Relaxed structures: P-3m1 NiTe2(0001) on Pnma PtSi(011)

6 cells of NiTe2(0001) on 2 of PtSi(011), with [1-100] along [01-1]; the film is strained by +4.1% and −2.8% in the plane and −0.4% along its normal. The learned potential PET-MAD placed the film on the substrate, for up to three pairs of terminations. DFT then relaxed up to 6 Å on each side of the interface, with the rest of the substrate held and the rest of the film rigid, and the same atoms of each slab alone.

The interface (18 Ni, 32 Pt, 32 Si and 36 Te atoms), relaxed in r2SCAN+rVV10:
118
Lattice="0 6.9418 0 -11.2212 0 0 0 0 40.32" pbc="T T F"
Si -6.581 3.049 6.956
Si -0.97 3.049 6.956
Si -7.446 6.523 6.961
Si -1.835 6.523 6.961
Pt -8.42 1.65 7.77
Pt -2.809 1.65 7.77
Pt -5.614 5.12 7.773
Pt -0.003 5.12 7.773
Pt -5.656 1.035 8.008
Pt -0.045 1.035 8.008
Pt -8.376 4.506 8.003
Pt -2.765 4.506 8.003
Si -10.206 3.086 8.734
Si -4.596 3.086 8.734
Si -9.436 6.557 8.739
Si -3.825 6.557 8.739
Si -7.383 1.318 9.886
Si -1.773 1.318 9.886
Si -6.643 4.788 9.889
Si -1.032 4.788 9.889
Pt -8.416 3.368 10.756
Pt -2.805 3.368 10.756
Pt -5.612 6.839 10.759
Pt -0.002 6.839 10.759
Pt -11.199 2.785 11.02
Pt -5.589 2.785 11.02
Pt -8.439 6.256 11.018
Pt -2.828 6.256 11.018
Si -9.411 1.371 11.893
Si -3.8 1.371 11.893
Si -10.226 4.842 11.893
Si -4.616 4.842 11.893
Si -7.412 3.143 12.961
Si -1.805 3.134 12.965
Si -6.616 6.614 12.962
Si -1 6.606 12.967
Pt -5.635 1.732 13.808
Pt -8.393 5.202 13.808
Pt -0.051 1.709 13.862
Pt -2.756 5.179 13.859
Pt -8.464 1.145 14.061
Pt -2.811 1.147 14.071
Pt -11.216 4.618 14.072
Pt -5.564 4.616 14.061
Si -9.461 3.197 14.9
Si -4.567 6.668 14.899
Si -3.807 3.179 15.009
Si -10.222 6.651 15.011
Si -6.616 1.452 16.071
Si -7.413 4.923 16.073
Si -1.031 1.414 16.188
Si -1.777 4.883 16.186
Pt -8.456 0.047 16.788
Pt -2.868 0 16.768
Pt -11.161 3.472 16.77
Pt -5.573 3.517 16.788
Pt -8.389 2.878 16.984
Pt -5.638 6.35 16.982
Pt -2.843 2.845 17.245
Pt -11.189 6.318 17.247
Si -10.188 1.502 17.868
Si -4.745 1.473 17.915
Si -9.289 4.944 17.911
Si -3.84 4.972 17.868
Te -2.345 2.063 20.087
Te -0.502 5.537 20.087
Te -6.019 1.866 20.208
Te -8.053 5.335 20.217
Te -9.872 1.927 20.37
Te -4.198 5.397 20.364
Ni -4.2 3.147 21.522
Ni -0.504 3.212 21.501
Ni -9.873 6.619 21.527
Ni -2.346 6.682 21.501
Ni -8.015 3.19 21.599
Ni -6.058 6.662 21.592
Te -0.535 0.902 22.834
Te -2.32 4.371 22.828
Te -7.949 0.901 22.86
Te -4.167 0.946 22.881
Te -9.908 4.418 22.887
Te -6.121 4.371 22.861
Te -9.842 2.265 25.578
Te -6.102 2.265 25.578
Te -2.362 2.265 25.578
Te -7.972 5.736 25.578
Te -4.232 5.736 25.578
Te -0.491 5.736 25.578
Ni -7.972 3.457 26.872
Ni -4.232 3.457 26.872
Ni -0.491 3.457 26.872
Ni -9.842 6.928 26.872
Ni -6.102 6.928 26.872
Ni -2.362 6.928 26.872
Te -7.972 1.177 28.166
Te -4.232 1.177 28.166
Te -0.492 1.177 28.166
Te -9.843 4.648 28.166
Te -6.102 4.648 28.166
Te -2.362 4.648 28.166
Te -9.843 2.448 30.88
Te -6.103 2.448 30.88
Te -2.362 2.448 30.88
Te -7.973 5.919 30.88
Te -4.232 5.919 30.88
Te -0.492 5.919 30.88
Ni -9.84 0.182 32.149
Ni -6.1 0.182 32.149
Ni -2.36 0.182 32.149
Ni -7.97 3.653 32.149
Ni -4.23 3.653 32.149
Ni -0.489 3.653 32.149
Te -7.971 1.393 33.462
Te -4.231 1.393 33.462
Te -0.49 1.393 33.462
Te -9.841 4.864 33.462
Te -6.101 4.864 33.462
Te -2.361 4.864 33.462

The strained slab of P-3m1 NiTe2(0001) alone (18 Ni and 36 Te atoms), relaxed in r2SCAN+rVV10:
54
Lattice="0 6.9418 0 -11.2212 0 0 0 0 26.88" pbc="T T F"
Te -9.847 1.954 6.816
Te -6.107 1.954 6.816
Te -2.367 1.954 6.816
Te -7.977 5.425 6.816
Te -4.237 5.425 6.816
Te -0.496 5.425 6.816
Ni -7.977 3.161 8.119
Ni -4.237 3.162 8.119
Ni -0.496 3.161 8.118
Ni -9.847 6.632 8.119
Ni -6.107 6.633 8.119
Ni -2.366 6.632 8.118
Te -7.977 0.9 9.376
Te -4.236 0.9 9.376
Te -0.496 0.9 9.376
Te -9.848 4.37 9.376
Te -6.107 4.371 9.376
Te -2.366 4.371 9.376
Te -9.842 2.207 12.149
Te -6.102 2.207 12.149
Te -2.362 2.207 12.149
Te -7.972 5.678 12.149
Te -4.232 5.678 12.149
Te -0.491 5.678 12.149
Ni -7.972 3.398 13.442
Ni -4.232 3.398 13.442
Ni -0.491 3.398 13.442
Ni -9.842 6.869 13.442
Ni -6.102 6.869 13.442
Ni -2.362 6.869 13.442
Te -7.972 1.118 14.736
Te -4.232 1.118 14.736
Te -0.492 1.118 14.736
Te -9.843 4.589 14.736
Te -6.102 4.589 14.736
Te -2.362 4.589 14.736
Te -9.843 2.389 17.45
Te -6.103 2.389 17.45
Te -2.362 2.389 17.45
Te -7.973 5.86 17.45
Te -4.232 5.86 17.45
Te -0.492 5.86 17.45
Ni -9.84 0.123 18.719
Ni -6.1 0.123 18.719
Ni -2.36 0.123 18.719
Ni -7.97 3.594 18.719
Ni -4.23 3.594 18.719
Ni -0.489 3.594 18.719
Te -7.971 1.335 20.033
Te -4.231 1.335 20.033
Te -0.49 1.335 20.033
Te -9.841 4.806 20.033
Te -6.101 4.806 20.033
Te -2.361 4.806 20.033
